Relaxed structures from a DFT study of these cases:
- the sublimation La2(C4H14NSi2)6(s) → La2(C4H14NSi2)6(g) (C4H14NSi2 has SMILES C[SiH](C)[N-][SiH](C)C); molecular crystal, 2 formula units per primitive cell
- the sublimation 1/2 La2(C4H14NSi2)6(s) → LaC12H42N3Si6(g) (C4H14NSi2 has SMILES C[SiH](C)[N-][SiH](C)C); molecular crystal, 2 formula units per primitive cell
- gaseous La2(C4H14NSi2)6 in the saturated vapor over solid La2(C4H14NSi2)6 (C4H14NSi2 has SMILES C[SiH](C)[N-][SiH](C)C); molecular crystal, 2 formula units per primitive cell
- gaseous LaC12H42N3Si6 in the saturated vapor over solid La2(C4H14NSi2)6 (C4H14NSi2 has SMILES C[SiH](C)[N-][SiH](C)C); molecular crystal, 2 formula units per primitive cell
- gaseous La2(C4H14NSi2)6 (C4H14NSi2 has SMILES C[SiH](C)[N-][SiH](C)C); 2 formula units per primitive cell
- gaseous LaC12H42N3Si6, the monomer of La2(C4H14NSi2)6 (C4H14NSi2 has SMILES C[SiH](C)[N-][SiH](C)C); 2 formula units per primitive cell

They can include metastable forms, forms that only their symmetry keeps from distorting, and reference structures, such as a clean host or a free molecule. Many lattices were held, and may come from another functional.

The crystal (48 C, 168 H, 4 La, 12 N and 24 Si atoms), relaxed in rev-vdW-DF2 with the lattice free:
256
Lattice="10.7891 -0.0431 0.0952 5.2732 9.7797 0.1025 5.5391 -0.5472 25.2583" pbc="T T T"
C 8.802 0.463 0.314
H 4.748 4.774 0.255
H 8.908 1.552 0.425
H 10.511 8.41 0.47
H 7.822 0.171 0.729
H 7.606 3.855 0.788
H 9.58 -0.035 0.916
H 2.75 2.312 0.943
H 11.765 2.284 1.144
C 4.626 4.992 1.33
H 6.763 6.712 1.305
H 3.853 5.771 1.429
H 10.234 6.945 1.436
C 10.706 7.942 1.45
C 1.892 1.95 1.536
Si 1.9 0.066 1.578
H 11.795 7.808 1.556
H 4.243 4.076 1.812
H 5.247 1.488 1.862
C 7.526 4.144 1.85
Si 6.268 5.527 2.088
H 8.528 4.454 2.194
H 5.836 9.383 2.28
H 7.242 3.243 2.419
H 1.961 2.398 2.54
C 5.526 0.912 2.761
H 6.627 0.858 2.791
Si 9.969 9 2.822
N 8.273 9.115 2.756
H 9.658 1.207 2.996
H 13.805 8.741 3.102
H 10.258 2.799 3.508
H 14.627 7.203 3.489
H 5.175 1.484 3.635
N 6.139 6.046 3.728
H 12.882 7.401 3.831
C 13.86 7.914 3.831
C 9.809 1.858 3.87
H 10.255 8.297 4.141
H 3.683 3.82 4.189
H 8.824 2.108 4.293
La 7.035 8.102 4.491
H 12.316 0.964 4.565
H 6.434 2.854 4.867
H 13.861 5.352 4.858
H 7.055 0.379 4.954
C 3.776 4.58 4.985
Si 5.565 5.16 5.07
Si 10.927 1.1 5.176
H 8.47 6.156 5.444
Si 14.224 8.61 5.537
C 6.609 3.679 5.576
H 7.684 3.914 5.565
H 3.25 1.37 5.731
N 15.83 9.245 5.742
C 7.584 0.055 5.861
H 4.886 0.734 6.042
H 14.264 4.073 6.032
H 11.465 3.301 6.144
H 11.092 7.537 6.112
H 5.689 6.195 6.214
H 7.967 0.951 6.369
C 3.96 1.088 6.523
H 11.119 5.794 6.463
H 14.175 7.474 6.547
C 11.091 2.349 6.565
H 6.339 3.314 6.581
H 12.123 9.37 6.64
Si 8.849 6.669 6.836
C 10.726 6.768 6.808
H 10.112 2.545 7.033
N 7.94 8.141 6.952
H 4.206 1.996 7.099
H 11.779 2.044 7.367
H 11.157 6.951 7.806
Si 8.552 9.541 7.76
H 8.872 4.42 7.891
H 14.038 5.424 7.904
C 8.374 5.38 8.105
H 8.196 2.252 8.244
H 7.288 5.206 8.168
La 16.302 8.322 8.182
H 12.82 0.303 8.415
H 13.787 8.851 8.486
H 6.69 1.357 8.577
H 10.751 8.955 8.795
C 7.672 1.639 8.992
H 5.186 3.38 8.952
H 8.726 5.718 9.095
C 9.75 9.221 9.171
Si 14.46 5.327 9.347
H 14.287 2.842 9.405
Si 8.65 0.112 9.506
H 11.99 2.359 9.507
N 10.35 0.279 9.591
C 4.292 3.613 9.554
N 15.68 6.514 9.603
H 4.581 0.353 9.683
H 9.399 8.408 9.828
H 7.485 2.27 9.877
H 12.173 4.752 10.113
H 12.411 6.52 10.177
H 6.958 7.774 10.23
C 12.893 5.549 10.37
Si 11.193 1.509 10.464
H 7.215 4.578 10.534
H 4.56 3.467 10.614
H 9.452 3.318 10.724
H 11.976 8.92 10.803
Si 16.753 6.711 10.918
C 13.018 9.156 11.075
H 13.104 0.079 11.303
C 10.06 2.697 11.4
C 6.961 5.247 11.367
H 13.498 8.236 11.435
H 13.094 5.482 11.454
C 12.441 0.855 11.717
H 7.71 0.107 11.793
H 7.898 5.557 11.862
H 10.67 3.379 12.018
H 13.074 1.695 12.057
H 9.379 2.159 12.082
H 6.381 4.665 12.103
H 4.782 1.57 12.219
H 15.629 8.487 12.251
C 16.048 7.496 12.474
H 11.943 0.429 12.604
H 6.364 2.321 12.563
H 15.246 6.867 12.898
H 9.656 8.766 12.867
C 5.562 1.692 12.99
H 5.982 0.702 13.213
H 16.827 7.617 13.246
H 15.237 4.529 13.364
H 10.94 5.816 13.439
H 12.225 7.042 13.369
H 8.532 7.494 13.414
H 13.719 3.636 13.596
H 13.905 9.083 13.672
C 9.163 8.335 13.754
H 8.113 0.953 14.027
H 8.504 3.717 13.996
C 14.654 3.945 14.096
C 11.551 6.5 14.055
H 8.499 9.107 14.174
C 8.594 0.035 14.389
Si 4.859 2.479 14.545
H 9.636 0.272 14.663
H 12.167 5.88 14.725
H 14.396 4.612 14.93
H 17.045 5.731 14.868
Si 10.419 7.682 15
C 8.714 3.647 15.077
H 14.653 1.418 15.234
H 9.201 2.677 15.263
H 9.433 4.446 15.331
H 12.211 0.78 15.636
H 14.129 6.922 15.585
H 17.028 8.836 15.785
N 5.932 2.676 15.86
C 17.32 5.576 15.926
N 11.261 8.911 15.873
H 9.629 6.826 15.958
Si 12.961 9.079 15.958
Si 7.155 3.861 16.115
H 7.326 6.346 16.075
C 11.86 -0.032 16.295
H 12.885 3.473 16.368
H 16.43 5.804 16.535
C 13.94 7.551 16.471
H 10.86 0.237 16.672
H 14.92 7.833 16.888
H 7.825 0.339 16.978
H 8.79 8.886 17.051
H 13.414 6.937 17.216
La 5.31 0.868 17.282
H 14.323 3.985 17.295
C 13.237 3.811 17.358
H 7.588 3.753 17.553
H 12.739 4.771 17.572
Si 13.059 -0.351 17.705
H 10.455 2.242 17.658
H 9.833 7.147 18.099
H 11.499 6.645 18.434
H 17.395 7.201 18.371
N 13.672 1.05 18.511
Si 12.763 2.522 18.627
C 10.886 2.423 18.656
H 9.49 -0.181 18.829
H 7.436 1.716 18.916
H 15.269 5.879 18.881
C 10.52 6.841 18.902
C 17.65 8.106 18.946
H 10.494 3.396 19.003
H 13.642 8.24 19.091
H 15.921 2.996 19.246
H 10.145 5.89 19.322
H 10.52 1.653 19.35
H 7.347 5.116 19.421
H 16.73 8.466 19.434
C 14.026 9.134 19.603
N 5.781 -0.054 19.724
H 18.365 7.819 19.733
Si 7.388 0.58 19.927
H 13.927 5.278 19.9
C 15.003 5.512 19.887
H 13.142 3.036 20.019
Si 10.684 8.091 20.29
Si 16.047 4.031 20.39
C 17.837 4.609 20.47
H 14.551 8.804 20.512
H 7.752 3.837 20.595
H 15.179 6.337 20.596
H 9.295 8.228 20.901
La 14.576 1.09 20.973
H 12.787 7.083 21.174
H 11.352 0.894 21.323
H 17.933 5.37 21.264
C 7.753 1.278 21.632
H 8.731 1.789 21.631
C 11.801 7.334 21.596
N 15.476 3.145 21.733
H 16.438 7.706 21.831
H 6.987 1.99 21.974
H 11.353 6.392 21.958
H 7.808 0.452 22.362
H 11.953 7.985 22.47
Si 11.64 0.192 22.643
N 13.336 0.08 22.708
H 14.985 8.331 22.675
C 16.086 8.279 22.705
H 19.647 6.796 22.925
H 14.361 5.942 23.042
H 15.773 -0.188 23.184
H 13.084 4.725 23.273
Si 15.35 3.665 23.373
C 14.085 5.041 23.613
H 17.365 5.131 23.64
H 16.366 7.703 23.604
H 9.813 1.381 23.91
C 19.718 7.245 23.928
Si 19.71 9.129 23.886
C 10.903 1.249 24.015
H 11.372 2.247 24.028
H 17.771 3.44 24.021
C 16.991 4.213 24.123
H 14.867 2.478 24.16
H 9.847 6.912 24.317
H 18.863 6.882 24.524
H 12.031 9.232 24.548
H 14.006 5.331 24.675
H 13.789 9.021 24.735
H 11.099 0.782 24.995
H 12.698 7.642 25.039
H 16.872 4.431 25.199
C 12.807 8.731 25.15

A free molecule (24 C, 84 H, 2 La, 6 N and 12 Si atoms), relaxed in rev-vdW-DF2:
128
pbc="F F F"
H -3.327 1.35 -5.781
H -1.772 1.668 -6.584
H -2.31 2.712 -5.247
H -0.883 -1.925 -4.517
H -2.326 -1.53 -5.477
H -0.707 -1.155 -6.115
H -5.822 2.486 -0.127
H -5.87 2.389 1.651
H -4.971 1.17 0.71
H -3.531 5.856 1.028
H -5.133 5.274 1.527
H -4.729 5.367 -0.201
H -4.765 2.393 -2.292
H -6.022 1.137 -2.452
H -5.1 1.659 -3.884
H -4.728 -1.27 -4.278
H -5.356 -1.788 -2.701
H -3.729 -2.303 -3.228
H -1.804 6.363 -0.476
H -0.342 6.071 -1.441
H -0.457 5.438 0.223
H -3.277 3.708 -3.396
H -2.292 5.186 -3.553
H -3.733 5.185 -2.509
H 4.439 1.61 -0.522
H 4.163 1.521 -2.277
H 3.797 0.11 -1.241
H 1.349 4.322 -0.763
H 3.122 4.134 -0.711
H 2.26 4.059 -2.264
H -4.314 -1.335 1.288
H -3.899 -2.006 2.891
H -4.539 -0.353 2.754
H -1.385 -1.158 4.369
H -2.104 0.472 4.456
H -0.438 0.263 3.862
H 3.824 -4.202 1.435
H 5.161 -4.922 0.502
H 3.473 -5.176 -0.019
H 4.354 -4.029 -2.878
H 5.969 -3.807 -2.17
H 5.146 -2.431 -2.938
H 2.29 -5.086 3.086
H 1.42 -5.176 4.641
H 3.15 -4.75 4.607
H 2.283 -2.209 6.298
H 0.571 -2.665 6.148
H 1.115 -1.05 5.618
H 1.808 -4.332 -3.11
H 0.173 -3.681 -3.346
H 0.646 -4.36 -1.762
H 3.1 -1.821 -4.093
H 2.679 -0.217 -3.438
H 1.483 -1.135 -4.38
H 3.239 0.842 4.665
H 4.318 -0.282 5.527
H 5.01 1.006 4.514
H 5.9 -2.423 4.039
H 6.662 -1.145 3.059
H 5.868 -2.526 2.258
H -0.012 4.076 1.989
H 0.181 3.364 3.609
H -0.968 2.656 2.448
H 3.915 2.437 1.821
H 3.183 3.186 3.259
H 3.009 3.972 1.675
H -3.177 -2.91 -0.966
H -1.979 -4.155 -1.396
H -1.723 -2.457 -1.89
H -1.675 -3.693 2.86
H -1.655 -4.966 1.62
H -3.087 -3.928 1.787
H 0.005 1.038 -4.249
H -3.179 3.17 2.3
H 1.135 1.432 -2.169
H 5.212 -1.938 0.019
H 0.448 -2.733 3.135
H -3.682 -0.062 -0.946
H -0.675 3.204 -1.985
H -2.327 1.023 1.577
H 0.477 -1.247 -1.564
H 4.094 -0.051 1.847
H 1.487 0.842 2.856
H 0.217 -3.23 0.4
N -2.121 0.485 -2.832
N -2.479 2.961 -0.258
N 2.698 -2.122 -0.732
N 2.782 -1.862 2.981
C -2.286 1.673 -5.609
C -1.319 -1.177 -5.198
C -5.227 2.238 0.767
C -4.321 5.127 0.795
C -5.026 1.456 -2.803
C -4.443 -1.469 -3.231
C -1.024 5.619 -0.702
C -2.881 4.574 -2.849
C 3.765 1.208 -1.297
C 2.2 3.781 -1.198
C -3.883 -1.096 2.273
C -1.445 -0.182 3.861
C 4.172 -4.442 0.418
C 4.988 -3.325 -2.315
C 2.19 -4.622 4.079
C 1.39 -2.115 5.657
C 0.997 -3.768 -2.62
C 2.292 -1.225 -3.638
C 4.183 0.281 4.589
C 5.804 -1.835 3.11
C 0.022 3.124 2.544
C 3.039 2.995 2.183
C -2.099 -3.105 -1.083
C -1.987 -3.936 1.833
N 1.207 1.334 0.366
N -1.102 -1.107 0.962
Si -1.403 0.531 -4.396
Si -3.706 3.343 0.897
Si -3.752 0.113 -2.474
Si -1.811 4.051 -1.394
Si 2.042 1.911 -1.047
Si -2.148 -0.385 2.133
Si 4.245 -2.886 -0.637
Si 1.75 -2.801 3.943
Si 1.665 -2.088 -2.091
Si 4.178 -0.899 3.121
Si 1.431 2.055 1.926
Si -1.241 -2.782 0.548
La -1.206 0.981 -0.697
La 1.54 -1.151 1.091

A free molecule (24 C, 84 H, 2 La, 6 N and 12 Si atoms), relaxed in rev-vdW-DF2:
128
pbc="F F F"
H 0.867 -3.071 -6.013
H -0.868 -3.463 -6.036
H 0.178 -4.132 -4.76
H -1.01 0.624 -4.942
H -0.025 -0.137 -6.21
H -1.748 -0.556 -6.054
H 4.588 -5.497 -0.527
H 6.043 -4.491 -0.69
H 4.862 -4.562 -2.018
H 3.992 -4.061 2.167
H 4.105 -2.289 2.27
H 5.549 -3.249 1.866
H 3.56 -3.212 -3.28
H 4.649 -2.124 -4.179
H 3.288 -2.912 -5.017
H 2.617 -0.2 -5.993
H 3.804 0.669 -4.999
H 2.084 1.146 -4.955
H 2.079 -6.133 0.749
H 0.352 -6.303 0.359
H 0.892 -5.069 1.532
H 0.872 -6.043 -2.573
H 2.624 -5.964 -2.273
H 1.834 -4.712 -3.266
H -4.195 -1.316 1.543
H -4.595 -1.692 -0.149
H -3.882 -0.108 0.27
H -1.348 -4.239 0.963
H -2.996 -3.916 1.57
H -2.734 -4.311 -0.143
H 4.526 0.997 -0.691
H 4.765 2.206 0.608
H 5.242 0.509 0.858
H 2.897 2.33 3.01
H 3.566 0.742 3.46
H 1.802 0.981 3.406
H -3.781 4.986 -1.567
H -5.408 4.999 -0.846
H -4.988 3.77 -2.06
H -5.939 1.611 0.01
H -6.325 2.936 1.139
H -5.27 1.597 1.659
H -1.788 5.749 2.254
H -0.424 6.544 3.094
H -1.808 5.918 4.024
H 0.247 4.289 5.742
H 1.593 4.877 4.739
H 1.344 3.123 4.964
H -2.759 3.479 -3.421
H -1.275 2.618 -3.879
H -1.241 3.807 -2.547
H -4.505 1.058 -2.763
H -3.71 -0.411 -2.143
H -3.193 0.293 -3.693
H -1.215 0.524 5.57
H -1.906 1.909 6.448
H -2.925 0.495 6.088
H -3.904 3.801 5.13
H -4.97 2.417 4.786
H -4.477 3.52 3.467
H 1.756 -2.405 2.274
H 0.688 -3.529 3.143
H 1.481 -2.205 4.025
H -2.83 -1.466 3.716
H -1.606 -1.995 4.893
H -2.109 -3.098 3.596
H 0.948 1.768 -2.971
H 2.648 2.272 -2.791
H 1.384 3.495 -3.08
H 3.601 3.915 -0.527
H 2.654 4.138 0.973
H 2.235 5.052 -0.491
H -1.619 -2.045 -3.502
H 4.725 -1.817 -0.652
H -1.738 -1.841 -1.165
H -3.577 4.105 1.322
H 0.557 3.855 2.089
H 3.045 -0.408 -2.327
H 0.035 -3.645 -1.06
H 2.679 -0.771 1.05
H -1.03 0.82 -1.542
H -3.011 0.858 3.081
H -0.16 0.003 3.296
H -0.003 3.268 -0.455
N 0.879 -1.313 -3.221
N 2.391 -3.017 -0.493
N -2.713 2.178 -0.231
N -1.344 2.713 3.243
C -0.015 -3.239 -5.373
C -0.834 -0.318 -5.484
C 4.967 -4.539 -0.923
C 4.459 -3.171 1.714
C 3.6 -2.447 -4.067
C 2.769 0.289 -5.015
C 1.143 -5.571 0.587
C 1.713 -5.355 -2.383
C -3.862 -1.183 0.5
C -2.311 -3.77 0.72
C 4.484 1.163 0.397
C 2.75 1.242 2.911
C -4.597 4.343 -1.203
C -5.527 2.25 0.81
C -1.157 5.723 3.156
C 0.83 4.087 4.828
C -1.841 3.017 -3.022
C -3.538 0.534 -2.675
C -2.121 1.137 5.691
C -4.138 3.021 4.386
C 1 -2.474 3.069
C -1.901 -2.043 3.832
C 1.606 2.549 -2.56
C 2.589 4.075 -0.123
N -0.885 -1.075 1.103
N 1.425 1.238 0.162
Si -0.391 -1.728 -4.308
Si 4.076 -3.073 -0.133
Si 2.503 -0.98 -3.648
Si 1.378 -4.351 -0.829
Si -2.157 -1.94 0.295
Si 2.793 0.745 1.1
Si -4.028 3.213 0.196
Si -0.312 4.056 3.334
Si -2.306 1.656 -1.806
Si -2.618 1.962 4.076
Si -0.498 -1.385 2.764
Si 1.408 2.734 -0.71
La 0.925 -1.172 -0.849
La -0.959 1.543 1.23

A free molecule (12 C, 42 H, 1 La, 3 N and 6 Si atoms), relaxed in rev-vdW-DF2:
64
pbc="F F F"
H 0.016 2.239 -2.251
H 1.343 3.027 -3.109
H 1.622 2.417 -1.47
H 1.057 -0.667 -5.269
H -0.331 0.258 -4.648
H 0.988 1.095 -5.514
H -1.331 2.027 3.527
H -1.832 3.69 3.118
H -0.278 3.4 3.939
H 1.188 4.975 1.579
H -0.427 5.243 0.876
H 0.861 4.488 -0.102
H -2.624 -0.134 3.448
H -2.419 -1.718 4.246
H -3.822 -1.423 3.19
H -2.984 -3.983 1.471
H -1.627 -4.21 2.603
H -1.317 -4.077 0.85
H 3.88 -2.681 -2.615
H 3.488 -3.864 -1.342
H 3.905 -2.183 -0.906
H -0.419 -3.242 -2.949
H 0.76 -4.534 -2.592
H 1.049 -3.407 -3.942
H 2.485 1.507 4.468
H 3.286 -0.063 4.214
H 1.505 0.044 4.195
H 4.214 2.655 2.008
H 4.142 1.79 0.454
H 4.947 1.039 1.858
H -2.759 -2.258 -2.452
H -4.332 -2.283 -1.62
H -4.055 -1.141 -2.959
H -5.122 0.227 0.216
H -4.822 1.272 -1.195
H -3.967 1.577 0.343
H 3.126 0.635 -3.447
H -1.142 2.321 0.515
H -0.292 -1.543 2.113
H 0.959 -2.511 -0.364
H 2.386 -0.48 1.355
H -1.923 0.509 -1.605
N 1.278 -0.66 -2.004
N 1.08 1.644 1.429
N -2.006 -0.97 0.4
C 1.108 2.197 -2.423
C 0.761 0.286 -4.801
C -0.97 3.006 3.176
C 0.426 4.546 0.907
C -2.746 -1.22 3.319
C -1.938 -3.701 1.677
C 3.378 -2.81 -1.642
C 0.654 -3.486 -2.915
C 2.433 0.561 3.904
C 4.093 1.662 1.546
C -3.582 -1.625 -2.089
C -4.345 0.79 -0.327
Si 1.649 0.538 -3.162
Si -0.098 2.851 1.519
Si -1.786 -1.837 1.828
Si 1.572 -2.313 -1.77
Si 2.458 0.898 2.058
Si -2.957 -0.359 -0.851
La 0.156 -0.03 -0.015

A free molecule (12 C, 42 H, 1 La, 3 N and 6 Si atoms), relaxed in rev-vdW-DF2:
64
pbc="F F F"
H 1.39 4.037 1.19
H 1.21 4.215 2.954
H 0.003 4.938 1.862
H -2.312 3.44 3.253
H -2.277 1.662 3.407
H -1.193 2.663 4.402
H -2.277 -1.373 -3.533
H -3.289 -0.023 -4.116
H -4.016 -1.338 -3.158
H -5.093 0.885 -1.113
H -4.331 2.118 -2.149
H -3.919 2.028 -0.414
H 0.21 -2.323 -3.756
H 1.143 -3.814 -3.451
H 1.906 -2.435 -4.281
H 4.198 -2.484 -2.04
H 3.354 -3.864 -1.295
H 3.708 -2.405 -0.329
H 1.095 -0.094 5.172
H 1.849 -1.627 4.668
H 0.151 -1.283 4.24
H 3.805 1.071 1.981
H 4.153 -0.147 3.239
H 3.489 1.442 3.693
H -3.744 -3.714 -0.381
H -2.771 -4.391 0.948
H -1.986 -3.919 -0.584
H -3.771 -2.236 2.922
H -4.787 -1.48 1.67
H -3.582 -0.503 2.542
H 4.121 1.467 -0.642
H 4.601 1.147 -2.326
H 4.075 2.781 -1.848
H 2.334 1.191 -4.592
H 1.895 2.825 -4.035
H 0.657 1.541 -4.103
H -1.065 2.348 0.727
H -1.501 1.073 -1.942
H 0.728 -2.455 -0.784
H 1.75 -1.122 1.689
H -1.126 -1.914 1.498
H 1.214 2.071 -1.187
N 0.587 1.05 2.071
N -2.252 -0.721 -0.381
N 1.665 -0.329 -1.69
C 0.657 4.065 2.012
C -1.653 2.569 3.404
C -3.117 -0.71 -3.272
C -4.154 1.429 -1.307
C 1.202 -2.714 -3.481
C 3.407 -2.764 -1.325
C 1.149 -0.835 4.357
C 3.451 0.644 2.933
C -2.773 -3.646 0.136
C -3.775 -1.496 2.107
C 3.892 1.706 -1.692
C 1.713 1.751 -3.874
Si -0.326 2.467 2.079
Si -2.765 0.223 -1.68
Si 1.768 -2.006 -1.836
Si 1.699 -0.012 2.762
Si -2.5 -1.908 0.79
Si 2.124 1.236 -2.116
La 0 0 0
